Relaxed structures from a DFT study of gaseous NbF2; name: niobium difluoride

They can include metastable forms and fragments. An ion may have rearranged or come apart. Learned potentials proposed many of the starting structures.

The neutral form of NbF2 (2 F and 1 Nb atoms, quartet), relaxed in ωB97X-D3(BJ):
3
pbc="F F F"
Nb 0.084 0.17 0.072
F -1.609 0.294 0.889
F 1.525 -0.465 -0.961

The cation of NbF2 (2 F and 1 Nb atoms, charge +1, triplet), relaxed in ωB97X-D3(BJ):
3
pbc="F F F"
Nb 0.102 0.334 0.038
F -1.521 0.181 0.844
F 1.419 -0.515 -0.882

The anion of NbF2 (2 F and 1 Nb atoms, charge -1, triplet), relaxed in ωB97X-D3(BJ):
3
pbc="F F F"
Nb 0 0 0
F -1.603 0.356 1
F 1.604 -0.357 -1
